Relaxed structures from a DFT study of these cases:
- the reaction O-H* + Hf(NMe2)4 → O-Hf(NMe2)3* + HNMe2 (Hf(NMe2)4 = tetrakis(dimethylamido)hafnium) at a full inhibitor layer of (dimethylamino)trimethylsilane (bound by SiMe3(NMe2) + H* → SiC3H9* + C2H7N; 3.4 per nm²), less one molecule per cell, on amorphous TiO2 with 4.1 OH per nm²
- tetrakis(dimethylamido)hafnium adsorbed on a full inhibitor layer of (dimethylamino)trimethylsilane (bound by SiMe3(NMe2) + H* → SiC3H9* + C2H7N; 3.4 per nm²), less one molecule per cell, on amorphous TiO2 with 4.1 OH per nm²
- the reaction O-[C3H9Si]* + Hf(NMe2)4 → O-Hf(NMe2)3* + [C3H9Si]NMe2 (Hf(NMe2)4 = tetrakis(dimethylamido)hafnium) at a full inhibitor layer of (dimethylamino)trimethylsilane (bound by SiMe3(NMe2) + H* → SiC3H9* + C2H7N; 3.4 per nm²), less one molecule per cell, on amorphous TiO2 with 4.1 OH per nm²
- the reaction O-[C3H9Si]* + Hf(NMe2)4 → O-Hf(NMe2)3* + [C3H9Si]NMe2 (Hf(NMe2)4 = tetrakis(dimethylamido)hafnium) at a full inhibitor layer of (dimethylamino)trimethylsilane (bound by SiMe3(NMe2) + H* → SiC3H9* + C2H7N; 3.4 per nm²) on amorphous TiO2 with 4.1 OH per nm²
- tetrakis(dimethylamido)hafnium adsorbed on a full inhibitor layer of (dimethylamino)trimethylsilane (bound by SiMe3(NMe2) + H* → SiC3H9* + C2H7N; 3.4 per nm²) on amorphous TiO2 with 4.1 OH per nm²

They can include metastable forms and reference structures, such as a clean host or a free molecule. Learned potentials proposed many of the starting structures, and made any amorphous part.

A slab (C15H46O75Si5Ti36), relaxed in r2SCAN+rVV10 with the first 47 atoms held:
177
Lattice="13 0 0 -6.5 11.2583 0 0 0 30" pbc="T T F"
O 7.145 3.862 6
O -3.152 5.491 6.403
O 4.19 3.112 6.476
O 3.922 0.177 6.751
Ti 8.773 4.061 6.781
O -2.293 8.465 6.923
O 9.6 2.466 7.042
Ti 5.65 3.967 7.07
Ti -2.344 6.75 7.475
Ti 3.905 1.723 7.724
O 5.365 5.664 7.66
Ti -2.189 10.043 7.885
O -0.652 6.258 7.987
Ti 9.406 1.253 8.396
O 8.118 4.448 8.43
O 4.618 8.38 8.356
O 4.009 11.092 8.418
O 5.609 2.754 8.466
O 7.615 0.843 8.588
O 2.293 1.978 8.579
O -0.467 9.516 8.633
O -3.709 9.711 8.83
Ti 5.281 6.845 9.042
O 4.681 0.531 9.054
O -3.212 6.684 9.059
O 7.301 7.459 9.077
O 1.489 4.777 9.332
O 6.505 10.214 9.357
Ti 4.756 9.804 9.48
Ti 6.247 1.338 9.596
Ti 8.244 5.801 9.605
Ti 0.101 5.889 9.558
Ti -5.105 9.102 9.731
O 9.809 2.031 9.945
O 3.756 6.204 9.909
Ti 1.299 1.832 10.098
Ti 0.307 9.35 10.187
O 2.165 9.78 10.227
O -0.526 1.768 10.281
O 6.402 5.481 10.282
O 0.693 7.411 10.531
Ti 2.87 4.807 10.566
O -1.097 5.112 10.661
O 4.293 3.589 10.766
O 5.373 8.192 10.752
O -0.17 11.157 10.923
O 1.778 0.325 10.963
O 6.779 2.585 11.074
Ti 10.977 1.404 11.2
O 8.901 5.042 11.152
O 1.815 3.072 11.344
O -1.379 8.967 11.253
O 4.437 10.674 11.29
O -4.34 8.811 11.427
Ti 5.802 4.254 11.45
Ti -2.456 4.944 11.835
Ti 2.685 10.111 11.955
O 8.875 0.711 12.059
O 10.751 3.063 12.098
O 1.924 5.515 12.086
Ti 1.485 7.283 12.307
Ti 5.067 7.485 12.337
Ti -2.773 8.587 12.338
O 4.632 5.586 12.437
O 3.113 8.077 12.364
O 0.933 9.361 12.436
O -2.441 6.758 12.547
Ti 7.57 1.819 12.626
Ti -0.7 10.483 12.651
O -2.669 10.666 12.726
Ti -4.376 11.257 12.7
O 6.801 6.955 12.949
O 11.838 1.167 13.109
Ti 1.79 3.301 13.196
O 6.246 3.914 13.345
O 6.414 0.704 13.504
O -5.675 10.244 13.512
O 2.028 1.554 13.594
O 5.373 8.839 13.583
O 8.504 2.799 13.808
O -2.271 4.724 13.793
Ti -1.535 2.973 13.89
O 0.186 3.635 13.926
O 0.51 6.928 13.915
O -1.257 9.115 13.901
O 3.442 10.438 13.932
Ti 5.377 10.748 13.883
H 0.23 6.005 14.027
Ti 7.278 8.292 14.027
O -3.83 8.138 14.072
O 3.209 3.922 14.166
Ti 4.721 4.847 14.204
Ti -2.985 6.411 14.426
Ti 7.596 3.972 14.932
O 8.47 5.53 15.002
O 4.4 6.422 15.035
Ti -0.493 8.315 15.296
O 1.258 8.999 15.408
H 4.379 1.477 15.53
O 10.857 2.435 15.491
O -1.67 6.818 15.529
Ti 2.732 9.966 15.576
O 5.764 11.066 15.578
O 6.752 7.96 15.741
H -3.989 10.885 15.68
O 5.791 4.176 15.775
H 1.124 2.311 16.068
H 5.951 1.09 16.241
Ti 5.077 7.539 16.314
C 4.972 1.532 16.448
O 8.156 3.088 16.423
O 3.963 8.944 16.424
O 8.992 0.254 16.497
H 2.733 3.88 16.576
H -4.561 9.457 16.562
C -4.515 10.546 16.574
Ti 9.546 1.974 16.674
Si 0.337 0.111 16.835
O -1.056 9.16 16.792
C 0.624 1.938 16.962
H -0.293 2.506 17.109
Si 5.109 3.284 17.05
H 4.482 0.897 17.19
C 3.435 4.024 17.394
H -3.885 10.83 17.423
H 3.518 5.091 17.599
H 1.284 2.125 17.812
H -2.56 5.359 17.847
O 5.093 6.87 17.992
H 1.184 7.473 18.113
H -0.324 6.55 18.242
O 10.176 2.274 18.331
H 3.013 3.554 18.286
H 5.92 9.643 18.349
H 8.791 5.061 18.396
Si -0.766 8.989 18.409
C 6.049 10.725 18.389
H 7.044 2.789 18.529
H 1.134 10.59 18.471
C 6.142 3.394 18.596
C 0.222 7.413 18.634
H 5.07 11.176 18.564
C 9.834 5.095 18.72
H 6.431 4.425 18.809
H -3.075 8.183 18.775
H 6.128 0.12 18.929
H 3.417 9.069 18.908
C 0.205 10.456 19.029
H -0.203 3.892 19.107
H -6.313 10.951 19.249
C -2.406 8.874 19.293
H -2.9 9.847 19.337
H 5.55 3.029 19.441
H -3.064 5.904 19.447
Si 10.374 3.473 19.462
Si 4.822 7.137 19.614
H 0.436 7.217 19.689
C -0.823 3.55 19.938
H 2.891 5.612 19.938
H 7.089 8.092 19.946
C 3.769 8.668 19.861
H 0.461 10.333 20.085
H -0.455 2.569 20.249
H 4.401 4.752 20.26
H 7.069 6.369 20.321
H -2.28 8.52 20.32
C 3.89 5.707 20.367
C 6.501 7.298 20.413
H 4.316 9.467 20.365
H 2.891 8.427 20.465
H 8.277 2.974 20.683
H -0.677 4.243 20.77
C 9.336 3.029 20.945
H 9.632 2.058 21.348
H 3.77 5.906 21.437
H 6.41 7.53 21.477
H 9.446 3.77 21.741

A slab (C23H70HfN4O75Si5Ti36), relaxed in r2SCAN+rVV10 with the first 47 atoms held:
214
Lattice="13 0 0 -6.5 11.2583 0 0 0 32.5" pbc="T T F"
O 7.145 3.862 6
O -3.152 5.491 6.403
O 4.19 3.112 6.476
O 3.922 0.177 6.751
Ti 8.773 4.061 6.781
O -2.293 8.465 6.923
O 9.6 2.466 7.042
Ti 5.65 3.967 7.07
Ti -2.344 6.75 7.476
Ti 3.905 1.723 7.724
O 5.365 5.664 7.66
Ti -2.189 10.043 7.885
O -0.652 6.258 7.987
Ti 9.406 1.253 8.396
O 8.118 4.448 8.43
O 4.618 8.38 8.356
O 4.009 11.092 8.418
O 5.609 2.754 8.466
O 7.615 0.843 8.588
O 2.293 1.978 8.579
O -0.467 9.516 8.633
O -3.709 9.711 8.83
Ti 5.281 6.845 9.042
O 4.681 0.531 9.054
O -3.212 6.684 9.059
O 7.301 7.459 9.077
O 1.489 4.777 9.332
O 6.505 10.214 9.358
Ti 4.756 9.804 9.48
Ti 6.247 1.338 9.596
Ti 8.244 5.801 9.605
Ti 0.101 5.889 9.558
Ti -5.105 9.102 9.731
O 9.809 2.031 9.945
O 3.756 6.204 9.909
Ti 1.299 1.832 10.098
Ti 0.307 9.35 10.187
O 2.165 9.78 10.227
O -0.526 1.768 10.281
O 6.402 5.481 10.282
O 0.693 7.411 10.531
Ti 2.87 4.807 10.566
O -1.097 5.112 10.661
O 4.293 3.589 10.766
O 5.373 8.192 10.752
O -0.17 11.157 10.923
O 1.778 0.325 10.963
O 6.79 2.577 11.072
Ti 10.975 1.426 11.214
O 8.914 5.048 11.153
O -1.376 8.962 11.234
O 1.811 3.078 11.336
O 4.434 10.687 11.309
Ti 5.816 4.236 11.444
O -4.33 8.797 11.416
Ti -2.445 4.936 11.847
Ti 2.664 10.143 11.957
O 8.839 0.735 12.074
O 10.741 3.065 12.131
O 1.921 5.509 12.099
Ti 1.477 7.283 12.313
Ti 5.043 7.465 12.324
Ti -2.758 8.575 12.325
O 4.645 5.559 12.437
O 3.102 8.069 12.354
O 0.927 9.374 12.444
O -2.412 6.748 12.556
Ti -0.703 10.503 12.636
Ti 7.556 1.869 12.68
O -2.667 10.666 12.697
Ti -4.382 11.24 12.685
O 6.794 6.936 12.926
O 11.794 1.173 13.14
Ti 1.787 3.314 13.187
O 6.29 3.86 13.332
O -5.722 10.214 13.416
O 6.398 0.722 13.506
O 2.011 1.552 13.542
O 5.341 8.798 13.586
O -2.266 4.721 13.823
Ti 5.35 10.719 13.83
O 8.543 2.759 13.908
O 0.181 3.612 13.936
O 0.522 6.985 13.941
O -1.272 9.117 13.865
O 3.414 10.414 13.921
Ti -1.548 2.965 13.963
O -3.838 8.112 14.046
Ti 7.269 8.276 13.985
O 3.246 3.883 14.143
H 0.247 6.066 14.085
Ti 4.766 4.806 14.186
Ti -2.973 6.411 14.434
Ti 7.674 3.943 15.047
O 4.421 6.379 15.026
O 8.507 5.529 15.056
Ti -0.561 8.399 15.323
H -3.809 10.952 15.271
H 4.484 1.563 15.536
O 1.169 9.074 15.519
O 5.82 11.03 15.511
O 10.958 2.49 15.634
O -1.67 6.861 15.551
Ti 2.704 9.98 15.58
O 6.76 7.961 15.713
H 1.625 2.064 15.806
O 5.849 4.184 15.777
H -4.283 9.415 16.013
C -4.302 10.494 16.129
Ti 5.079 7.543 16.267
H 5.99 1.151 16.361
O 3.947 8.939 16.381
O 9.047 0.286 16.461
C 5.005 1.607 16.499
H 2.75 3.949 16.508
Si 0.579 0.025 16.582
O 8.268 3.132 16.555
C 1.006 1.825 16.67
H 0.166 2.514 16.693
O -1.312 9.3 16.715
Ti 9.649 1.96 16.842
H -3.646 10.726 16.972
Si 5.121 3.368 17.074
H 4.448 0.982 17.196
C 3.432 4.111 17.339
H -0.906 4.171 17.511
H 3.508 5.181 17.529
H 1.624 1.988 17.555
H -1.108 5.894 17.664
H -3.055 7.022 17.919
O 5.101 6.89 17.957
H -4.034 8.474 17.972
H 6.323 9.515 18.124
H 2.993 3.653 18.23
H 9.471 4.767 18.214
C -0.715 5.016 18.178
C 6.501 10.59 18.206
H 0.368 5.126 18.273
Si -1.677 9.077 18.307
C -3.178 7.974 18.432
O 10.178 1.965 18.54
H 5.574 11.065 18.534
C 6.124 3.617 18.618
H 6.509 4.639 18.64
H 0.724 8.941 18.589
H 7.056 0.601 18.651
H -0.441 2.233 18.727
H 6.965 2.931 18.703
H 0.049 7.332 18.786
H 2.865 8.685 18.856
C -0.099 8.381 19.038
H -5.74 10.737 18.979
H -3.145 10.991 18.979
H 2.168 11.218 18.962
H 5.055 0.188 19.16
C 9.546 4.704 19.302
C -2.152 10.625 19.251
C 7.738 0.262 19.448
H 0.857 3.214 19.445
H 4.221 9.667 19.398
H 5.488 3.479 19.496
Si 4.676 7.201 19.534
H -3.448 7.78 19.472
H 8.884 3.876 19.563
C 3.659 8.757 19.603
C 0.01 2.551 19.659
H 9.07 5.592 19.72
H 2.621 5.821 19.735
Si -1.63 4.746 19.778
H 0.798 10.625 19.899
H -0.019 8.483 20.121
H 0.407 1.676 20.174
H 4.032 4.857 20.192
C 3.59 5.851 20.24
H 6.901 8.112 20.154
H -2.193 10.348 20.31
H 6.819 6.37 20.433
N 7.967 1.265 20.466
N -0.996 3.21 20.512
C 6.26 7.305 20.516
Hf 9.883 1.964 20.623
H 3.181 8.868 20.58
H -1.784 7.026 20.681
H 5.924 1.729 20.802
H 12.611 0.129 20.887
C -1.412 6.078 21.065
H 7.725 4.264 21.244
C 6.822 1.381 21.334
H 3.404 6.085 21.294
H -0.373 6.224 21.364
H 6.061 7.481 21.577
H 5.386 9.941 21.569
N 10.688 0.413 21.693
C 5.48 11.029 21.698
H 6.56 0.404 21.773
H 0.558 3.919 21.79
C -0.394 3.376 21.851
H -1.996 5.831 21.955
H 7.024 2.073 22.15
N 9.327 3.243 22.172
C 8.302 4.268 22.17
H -0.196 2.39 22.278
H 8.714 5.281 22.31
H -1.063 3.909 22.515
H 3.182 9.993 22.509
H 6.016 11.19 22.648
C 3.344 11.063 22.708
H 8.869 0.291 22.755
H 7.588 4.107 22.992
C 9.79 3.049 23.535
H 10.574 2.294 23.585
H 3.807 11.137 23.705
H 10.19 3.981 23.969
H 8.968 2.728 24.195

A slab (C18H55HfN3O75Si4Ti36), relaxed in r2SCAN+rVV10 with the first 47 atoms held:
192
Lattice="13 0 0 -6.5 11.2583 0 0 0 32.5" pbc="T T F"
O 7.145 3.862 6
O -3.152 5.491 6.403
O 4.19 3.112 6.476
O 3.922 0.177 6.751
Ti 8.773 4.061 6.781
O -2.293 8.465 6.923
O 9.6 2.466 7.042
Ti 5.65 3.967 7.07
Ti -2.344 6.75 7.476
Ti 3.905 1.723 7.724
O 5.365 5.664 7.66
Ti -2.189 10.043 7.885
O -0.652 6.258 7.987
Ti 9.406 1.253 8.396
O 8.118 4.448 8.43
O 4.618 8.38 8.356
O 4.009 11.092 8.418
O 5.609 2.754 8.466
O 7.615 0.843 8.588
O 2.293 1.978 8.579
O -0.467 9.516 8.633
O -3.709 9.711 8.83
Ti 5.281 6.845 9.042
O 4.681 0.531 9.054
O -3.212 6.684 9.059
O 7.301 7.459 9.077
O 1.489 4.777 9.332
O 6.505 10.214 9.358
Ti 4.756 9.804 9.48
Ti 6.247 1.338 9.596
Ti 8.244 5.801 9.605
Ti 0.101 5.889 9.558
Ti -5.105 9.102 9.731
O 9.809 2.031 9.945
O 3.756 6.204 9.909
Ti 1.299 1.832 10.098
Ti 0.307 9.35 10.187
O 2.165 9.78 10.227
O -0.526 1.768 10.281
O 6.402 5.481 10.282
O 0.693 7.411 10.531
Ti 2.87 4.807 10.566
O -1.097 5.112 10.661
O 4.293 3.589 10.766
O 5.373 8.192 10.752
O -0.17 11.157 10.923
O 1.778 0.325 10.963
O 6.785 2.581 11.067
O 8.897 5.035 11.15
Ti 10.978 1.408 11.201
O 1.809 3.083 11.332
O -1.374 8.972 11.261
O 4.432 10.676 11.29
Ti 5.809 4.247 11.442
O -4.34 8.809 11.426
Ti -2.458 4.938 11.83
Ti 2.684 10.125 11.954
O 8.86 0.715 12.063
O 10.76 3.06 12.095
O 1.929 5.513 12.097
Ti 1.494 7.294 12.309
Ti 5.073 7.485 12.341
Ti -2.777 8.593 12.34
O 4.654 5.58 12.438
O 3.118 8.08 12.366
O 0.937 9.36 12.444
O -2.44 6.76 12.536
Ti 7.56 1.833 12.641
Ti 2.123 0.011 12.702
Ti -0.7 10.481 12.655
O -2.671 10.669 12.722
O 6.811 6.973 12.94
O 11.829 1.163 13.125
Ti 1.789 3.341 13.184
O 6.276 3.888 13.325
O 6.404 0.711 13.505
O -5.683 10.254 13.504
O 2.017 1.585 13.553
O 5.367 8.844 13.595
O 8.53 2.765 13.84
O -2.29 4.714 13.78
Ti -1.527 2.976 13.9
O 0.188 3.653 13.931
O 0.559 6.967 13.949
O -1.258 9.128 13.918
Ti 5.373 10.753 13.912
Ti 7.286 8.306 14.022
O 3.434 10.46 13.951
H 0.263 6.05 14.068
O -3.819 8.152 14.075
O 3.222 3.924 14.16
Ti 4.749 4.819 14.199
Ti -2.975 6.41 14.406
Ti 7.637 3.973 14.934
O 8.466 5.554 14.978
O 4.434 6.413 15.004
Ti -0.499 8.321 15.316
H 2.537 0.417 15.514
O 10.922 2.473 15.526
O -1.627 6.771 15.48
O 1.193 9.101 15.476
Ti 2.706 10.026 15.599
O 5.803 11.084 15.603
O 5.823 4.125 15.748
O 6.764 7.995 15.742
H 4.92 1.185 15.839
H -4.172 9.946 15.851
C -4.326 10.951 16.244
Ti 5.066 7.564 16.265
H 0.609 2.552 16.439
O 3.948 8.965 16.377
O 9.032 0.314 16.531
H 2.9 3.225 16.54
O 8.212 3.165 16.455
H 6.489 1.116 16.645
Ti 9.601 2.038 16.718
Si 0.444 0.101 16.802
C 5.456 1.449 16.756
O -1.211 8.979 16.852
Si 5.299 3.267 17.115
H -3.677 11.044 17.12
H -4.128 8.096 17.185
C 0.41 1.894 17.287
C 3.5 3.688 17.323
H 3.321 4.765 17.302
H 5.01 0.864 17.567
H -3.436 6.528 17.599
H -0.542 2.188 17.727
O 4.986 6.844 17.923
C -3.536 7.564 17.933
H 1.195 2.061 18.029
H 6.415 9.264 18.052
H -0.527 6.291 18.229
Si -1.876 8.368 18.238
H 3.143 3.313 18.285
C 6.518 10.324 18.29
O 10.177 2.289 18.383
H 6.634 4.823 18.487
C 6.285 3.795 18.609
H 7.153 3.153 18.764
H 2.519 8.559 18.806
H 5.606 10.676 18.775
C -0.677 7.112 18.937
H -4.123 7.556 18.857
H -5.665 10.405 19.014
H 0.295 7.566 19.149
H -2.855 10.48 19.123
H 8.574 0.035 19.238
H 3.904 9.568 19.211
H 6.914 0.626 19.346
H 2.443 5.626 19.445
H 5.667 3.755 19.509
Si 4.425 7.129 19.462
C 3.364 8.664 19.492
C -2.093 9.77 19.455
H -1.162 10.319 19.599
C 7.79 0.332 19.944
H -1.049 6.675 19.868
H 8.613 4.668 20.039
H 3.844 4.775 20.103
C 3.336 5.738 20.064
H 6.567 8.1 20.257
H 0.477 0.923 20.392
Hf 10.037 2.196 20.363
H -0.239 2.536 20.379
H -2.407 9.383 20.429
H -3.205 5.908 20.461
H 2.959 8.808 20.497
H 1.019 10.696 20.523
H 6.494 6.362 20.567
C 5.912 7.287 20.576
N 8.231 1.415 20.805
C 9.261 5.028 20.846
C -0.186 1.598 20.949
N 11.491 1.03 21.142
H 3.003 5.98 21.078
H 6.286 2.128 21.213
N 10.172 3.99 21.289
H 5.604 10.277 21.35
H 5.61 7.482 21.609
C 7.204 1.821 21.736
H 8.608 5.367 21.665
H 0.3 1.83 21.908
C 5.024 11.048 21.879
H -1.325 5.291 22.018
H 4.011 10.669 22.024
H 7.549 2.661 22.343
C -1.953 4.447 22.344
H 6.928 0.999 22.412
H -1.294 3.641 22.671
H 5.485 11.18 22.869
H -2.527 4.789 23.217

A slab (C20H62HfN4O75Si4Ti36), relaxed in r2SCAN+rVV10 with the first 47 atoms held:
202
Lattice="13 0 0 -6.5 11.2583 0 0 0 32.5" pbc="T T F"
O 7.145 3.862 6
O -3.152 5.491 6.403
O 4.19 3.112 6.476
O 3.922 0.177 6.751
Ti 8.773 4.061 6.781
O -2.293 8.465 6.923
O 9.6 2.466 7.042
Ti 5.65 3.967 7.07
Ti -2.344 6.75 7.476
Ti 3.905 1.723 7.724
O 5.365 5.664 7.66
Ti -2.189 10.043 7.885
O -0.652 6.258 7.987
Ti 9.406 1.253 8.396
O 8.118 4.448 8.43
O 4.618 8.38 8.356
O 4.009 11.092 8.418
O 5.609 2.754 8.466
O 7.615 0.843 8.588
O 2.293 1.978 8.579
O -0.467 9.516 8.633
O -3.709 9.711 8.83
Ti 5.281 6.845 9.042
O 4.681 0.531 9.054
O -3.212 6.684 9.059
O 7.301 7.459 9.077
O 1.489 4.777 9.332
O 6.505 10.214 9.358
Ti 4.756 9.804 9.48
Ti 6.247 1.338 9.596
Ti 8.244 5.801 9.605
Ti 0.101 5.889 9.558
Ti -5.105 9.102 9.731
O 9.809 2.031 9.945
O 3.756 6.204 9.909
Ti 1.299 1.832 10.098
Ti 0.307 9.35 10.187
O 2.165 9.78 10.227
O -0.526 1.768 10.281
O 6.402 5.481 10.282
O 0.693 7.411 10.531
Ti 2.87 4.807 10.566
O -1.097 5.112 10.661
O 4.293 3.589 10.766
O 5.373 8.192 10.752
O -0.17 11.157 10.923
O 1.778 0.325 10.963
O 6.793 2.582 11.062
Ti 10.977 1.413 11.205
O 8.904 5.047 11.154
O 1.808 3.078 11.338
O -1.37 8.974 11.276
O 4.436 10.679 11.294
Ti 5.813 4.245 11.439
O -4.343 8.797 11.426
Ti -2.453 4.95 11.839
Ti 2.685 10.114 11.958
O 8.871 0.714 12.069
O 10.75 3.071 12.104
O 1.917 5.51 12.093
Ti 1.482 7.287 12.312
Ti 5.074 7.478 12.337
Ti -2.786 8.593 12.346
O 4.645 5.576 12.426
O 3.111 8.068 12.363
O 0.936 9.362 12.447
Ti 7.575 1.837 12.634
O -2.431 6.765 12.554
Ti 2.123 0.021 12.707
Ti -0.7 10.477 12.652
O -2.677 10.663 12.73
O 6.806 6.961 12.944
O 11.809 1.172 13.124
Ti 1.782 3.337 13.19
O 6.298 3.907 13.313
O 6.408 0.722 13.476
O -5.684 10.269 13.509
O 2.037 1.586 13.579
O 5.375 8.841 13.571
O -2.28 4.728 13.8
O 8.536 2.764 13.857
Ti -1.546 2.978 13.911
O 0.178 3.632 13.945
O 0.508 6.959 13.931
O -1.245 9.153 13.95
O 3.431 10.401 13.934
Ti 5.355 10.745 13.88
H 0.207 6.043 14.039
Ti 7.282 8.312 14.013
O 3.21 3.949 14.147
O -3.816 8.154 14.069
Ti 4.748 4.835 14.185
Ti -2.981 6.421 14.428
Ti 7.634 3.967 14.937
O 8.466 5.548 14.995
O 4.464 6.396 15.03
Ti -0.512 8.334 15.348
H 4.97 1.149 15.444
O 10.881 2.47 15.537
O -1.667 6.822 15.537
O 1.234 8.995 15.481
H 2.428 0.209 15.564
Ti 2.731 9.945 15.596
O 5.72 11.07 15.582
O 5.805 4.075 15.721
O 6.785 8.015 15.725
H -4.321 9.806 16.151
H 6.507 0.991 16.296
Ti 5.115 7.534 16.328
O 8.964 0.295 16.406
C 5.467 1.302 16.406
H 0.582 2.524 16.43
H 2.884 2.699 16.367
C -4.463 10.862 16.383
O 8.189 3.147 16.478
O 3.924 8.913 16.472
Ti 9.548 1.981 16.689
Si 0.297 0.083 16.839
Si 5.242 3.06 16.943
H 3.071 4.359 16.877
O -1.1 9.122 16.883
H 4.989 0.622 17.112
C 3.4 3.337 17.083
C 0.308 1.891 17.276
H -3.838 11.083 17.253
H -0.65 2.23 17.662
H 7.63 6.97 17.777
O 5.212 6.741 17.895
H 2.744 7.244 17.907
H 1.518 5.949 17.951
H 1.058 2.031 18.061
H 3.056 3.047 18.08
H 6.332 9.288 18.176
C 6.22 10.366 18.309
O 10.128 2.074 18.39
H 0.83 11.036 18.374
C 6.091 3.493 18.545
H 6.563 4.477 18.467
H -4.513 8.317 18.53
Si -0.902 9.278 18.51
H 3.621 5.146 18.623
C 2.199 6.56 18.556
H 1.609 9.47 18.557
H 5.177 10.575 18.559
H -0.665 6.79 18.679
C 8.126 7.288 18.69
H 6.883 2.78 18.782
H 9.014 6.658 18.828
C 0.75 10.067 18.872
H 4.357 0.149 19.058
H -3.219 9.998 19.088
H 6.84 10.638 19.169
N 3.139 5.716 19.315
H 1.603 7.144 19.254
C -1.061 7.59 19.307
C -2.211 10.348 19.315
H 5.392 3.51 19.386
H -2.283 4.881 19.5
H -2.114 7.369 19.488
H 1.65 4.231 19.615
H 8.983 4.606 19.66
N 7.238 7.2 19.83
H 0.84 10.239 19.948
Si 10.253 2.512 19.976
Hf 5.245 6.778 19.985
C 9.958 4.344 20.075
H -0.298 2.82 20.157
C 2.399 4.791 20.186
H 12.283 1.117 20.346
H -0.55 7.554 20.274
H -2.078 10.267 20.399
H 7.972 1.767 20.609
C -1.026 2.133 20.594
H 3.095 4.102 20.66
H 9.154 0.483 20.867
H 7.237 4.507 20.884
N 4.433 8.383 20.946
C 8.986 1.559 20.957
H 1.881 5.354 20.964
H 9.998 4.71 21.105
H 2.525 7.504 21.148
C 7.951 7.496 21.06
H -4.646 8.521 21.055
H 2.519 9.268 21.104
H 6.171 9.557 21.063
H 4.662 10.476 21.116
H 8.802 6.815 21.207
C 5.148 9.544 21.435
N 5.421 5.366 21.486
C 3.079 8.392 21.459
H -0.982 2.243 21.681
C 6.525 4.458 21.706
H 6.189 3.412 21.799
H 7.293 7.401 21.929
H 9.035 1.821 22.017
H 3.698 6.035 22.507
H 5.182 9.558 22.536
H 7.064 4.703 22.636
C 4.54 5.352 22.636
H 3.064 8.419 22.56
H 4.126 4.348 22.829
H 5.07 5.656 23.553
